Relaxed structures from a DFT study of a free-standing (211) film of 5 cation layers cut from antipolar orthorhombic (Pbca) ZrO2; indexed on a 10.1 × 5.3 × 5.1 Å cell, at +1.5% biaxial strain, bare

They can include metastable forms, forms that only their symmetry keeps from distorting, and reference structures, such as a clean host or a free molecule. Many lattices were held, and may come from another functional. Learned potentials proposed many of the starting structures, and made any amorphous part.

A bulk crystal (ZrO2), relaxed in r2SCAN+rVV10 with the lattice of the film's plane held:
{"group": "P-1", "cell": {"a": 5.113, "b": 5.294, "c": 10.132, "alpha": 91.02, "beta": 91.04, "gamma": 91.06}, "sites": [["O", "2i", 0.0014, 0.239, 0.0211], ["O", "2i", 0.0017, 0.7395, 0.4779], ["O", "2i", 0.1255, 0.8714, 0.7113], ["O", "2i", 0.127, 0.3728, 0.7897], ["O", "2i", 0.372, 0.3735, 0.2889], ["O", "2i", 0.3763, 0.8748, 0.2112], ["O", "2i", 0.4962, 0.7377, 0.9772], ["O", "2i", 0.4989, 0.2392, 0.5211], ["Zr", "2i", 0.2458, 0.0328, 0.3846], ["Zr", "2i", 0.2482, 0.5345, 0.116], ["Zr", "2i", 0.2513, 0.0353, 0.8857], ["Zr", "2i", 0.2534, 0.5345, 0.617]]}

A film (80 O and 40 Zr atoms), relaxed in r2SCAN+rVV10:
120
Lattice="7.428 0 0 0.2546 12.6312 0 0 0 28" pbc="T T F"
O 5.241 8.476 7.012
O 4.276 3.38 7.233
O 2.411 9.752 7.224
O 3.298 6.234 7.274
O 7.18 0.132 7.393
O 7.133 6.037 7.42
O 3.636 12.531 7.486
O 1.392 3.237 7.892
O 7.141 10.263 7.917
Zr 4.957 5.105 8.02
Zr 1.615 11.409 7.966
Zr 6.852 8.078 8.087
Zr 3.559 8.362 8.097
Zr 3.319 1.866 8.168
Zr 1.572 5.398 8.152
Zr 5.613 11.661 8.221
Zr 7.282 1.923 8.442
O 5.238 1.158 8.743
O 1.573 7.494 8.725
O 1.547 0.867 9.045
O 6.253 3.812 9.093
O 5.332 7.02 9.097
O 4.396 10.226 9.072
O 3.363 4.877 9.393
O 1.66 10.784 9.863
O 0.734 5.511 10.1
O 6.319 11.865 10.143
O 3.472 2.256 10.242
O 7.132 8.533 10.165
O 3.452 8.212 10.361
O 7.166 1.889 10.525
Zr 5.115 1.028 10.944
Zr 1.525 7.372 10.857
O 3.637 12.424 10.899
Zr 7.021 4.062 11.029
Zr 3.454 10.339 10.968
Zr 5.457 7.486 11.129
Zr 1.698 1.137 11.169
Zr 7.414 10.468 11.221
Zr 3.575 4.173 11.273
O 5.325 5.409 11.331
O 1.563 3.284 11.629
O 5.457 9.668 11.706
O 5.276 2.938 11.915
O 1.742 9.308 11.916
O 2.606 6.004 12.007
O 0.834 12.293 12.044
O 7.246 7.134 12.26
O 5.3 0.213 12.798
O 4.477 7.738 13.043
O 2.539 1.409 13.078
O 3.583 10.714 13.097
O 7.279 4.417 13.185
O 7.308 10.343 13.354
O 3.542 4.079 13.467
O 7.22 1.94 13.789
Zr 5.336 9.545 13.844
Zr 1.526 3.204 13.861
Zr 3.424 6.217 13.945
Zr 1.899 9.669 14.034
Zr 7.297 12.523 13.966
Zr 5.518 3.344 14.055
Zr 7.416 6.357 14.138
Zr 3.606 0.016 14.156
O 1.722 7.621 14.211
O 5.4 5.482 14.533
O 1.888 11.849 14.646
O 1.662 5.143 14.815
O 6.403 8.152 14.922
O 5.613 11.478 14.903
O 4.464 1.823 14.957
O 3.642 9.348 15.202
O 1.696 2.426 15.74
O 6.335 3.557 15.993
O 0.935 9.899 15.956
O 7.199 0.253 16.084
O 3.666 6.624 16.085
O 3.739 12.524 16.294
O 7.378 6.277 16.371
O 3.617 4.152 16.669
Zr 5.367 5.388 16.727
Zr 7.244 8.424 16.831
Zr 1.782 11.724 16.779
Zr 3.485 2.076 16.87
Zr 1.92 5.5 16.971
Zr 5.742 11.853 17.032
Zr 7.417 2.189 17.143
Zr 3.827 8.534 17.056
O 5.56 9.769 17.101
O 1.776 7.673 17.475
O 5.49 1.349 17.639
O 1.81 1.029 17.835
O 5.47 7.305 17.758
O 0.78 4.05 17.899
O 2.878 10.327 17.857
O 7.536 11.408 18.137
O 5.579 4.684 18.607
O 3.61 2.542 18.903
O 2.689 5.749 18.907
O 4.801 11.967 18.929
O 7.394 8.694 18.955
O 7.369 2.067 19.275
O 3.704 8.403 19.258
Zr 1.66 7.638 19.558
Zr 7.37 4.163 19.848
Zr 5.622 7.695 19.832
Zr 3.583 10.532 19.779
Zr 5.383 1.2 19.903
Zr 2.09 1.483 19.913
Zr 3.985 4.456 19.979
Zr 7.58 10.783 20.035
O 7.55 6.324 20.108
O 2.056 11.93 20.083
O 5.561 9.661 20.514
O 1.809 3.524 20.58
O 1.761 9.43 20.607
O 5.644 3.328 20.726
O 4.666 6.181 20.767
O 6.785 12.44 20.776
O 3.701 1.086 20.988

A film (80 O and 40 Zr atoms), relaxed in r2SCAN+rVV10:
120
Lattice="7.428 0 0 0.2546 12.6312 0 0 0 28" pbc="T T F"
O 1.665 2.003 7.006
O 4.267 3.462 7.324
O 2.158 9.471 7.261
O 3.295 6.414 7.35
O 6.193 9.621 7.446
O 3.842 12.314 7.358
O 6.875 6.052 7.528
O 0.249 12.084 7.582
Zr 3.416 1.743 7.992
Zr 4.807 5.182 8.104
Zr 2.119 11.29 8.053
Zr 5.634 11.482 8.149
Zr 0.155 1.524 8.247
Zr 6.92 8.02 8.282
Zr 1.287 5.319 8.419
Zr 3.283 8.215 8.36
O 5.461 1.057 8.452
O 0.435 3.563 8.811
O 1.449 7.43 8.887
O 4.043 10.257 9.017
O 1.788 0.674 9.114
O 5.171 7.289 9.062
O 3.005 4.991 9.452
O 5.427 4.307 9.8
O 1.579 10.667 9.897
O 3.623 2.177 10.116
O 6.24 11.707 10.072
O 0.367 5.688 10.248
O 7.083 8.604 10.229
O 7.193 1.698 10.421
O 3.309 8.181 10.494
Zr 5.2 0.956 10.865
Zr 7.097 3.833 10.923
O 3.67 12.367 10.93
Zr 1.379 7.365 11.112
Zr 3.363 10.345 11.085
Zr 1.771 1.094 11.175
Zr 3.701 4.124 11.19
Zr 5.329 7.57 11.258
Zr 7.377 10.49 11.313
O 1.657 3.204 11.53
O 5.388 9.702 11.745
O 5.398 2.884 11.908
O 4.794 5.743 11.861
O 1.679 9.334 12.023
O 0.86 12.267 12.045
O 2.251 5.96 12.18
O 7.084 7.296 12.39
O 5.341 0.201 12.749
O 2.573 1.383 13.07
O 7.33 4.41 13.071
O 4.295 7.921 13.12
O 3.555 10.75 13.16
O 3.57 3.978 13.395
O 7.277 10.366 13.422
O 7.272 1.937 13.761
Zr 1.584 3.207 13.818
Zr 3.499 6.165 13.842
Zr 5.322 9.578 13.938
Zr 5.57 3.324 14.021
Zr 7.313 12.542 13.995
Zr 7.472 6.312 14.148
Zr 1.893 9.669 14.125
Zr 3.618 0.026 14.182
O 1.68 7.642 14.28
O 5.447 5.445 14.515
O 1.887 11.883 14.683
O 1.732 5.111 14.807
O 5.613 11.524 14.924
O 4.519 1.815 14.952
O 6.348 8.139 14.967
O 3.625 9.438 15.288
O 1.739 2.425 15.707
O 6.386 3.556 15.965
O 3.714 6.632 16.034
O 0.909 9.933 15.996
O 7.209 0.273 16.101
O 7.414 6.258 16.338
O 3.756 12.542 16.318
O 3.659 4.157 16.658
Zr 5.396 5.389 16.701
Zr 7.26 8.412 16.83
Zr 1.801 11.746 16.814
Zr 3.512 2.086 16.866
Zr 1.971 5.507 16.941
Zr 7.447 2.206 17.136
Zr 3.862 8.518 17.072
O 5.584 9.778 17.117
Zr 5.76 11.869 17.06
O 1.807 7.67 17.462
O 5.513 1.371 17.649
O 1.83 1.052 17.835
O 5.512 7.295 17.763
O 0.829 4.061 17.886
O 2.889 10.331 17.879
O 7.552 11.444 18.164
O 5.62 4.68 18.585
O 3.631 2.556 18.899
O 2.738 5.762 18.887
O 7.433 8.705 18.948
O 4.817 11.986 18.944
O 7.397 2.084 19.273
O 3.741 8.407 19.259
Zr 1.696 7.647 19.55
Zr 7.407 4.175 19.834
Zr 5.668 7.706 19.836
Zr 3.602 10.54 19.786
Zr 5.41 1.22 19.91
Zr 2.115 1.505 19.917
Zr 4.029 4.47 19.961
O 0.161 6.338 20.102
Zr 7.605 10.799 20.051
O 2.083 11.944 20.092
O 5.6 9.671 20.517
O 1.834 3.54 20.577
O 1.793 9.435 20.611
O 5.677 3.343 20.719
O 4.714 6.189 20.759
O 6.81 12.457 20.788
O 3.726 1.115 20.994
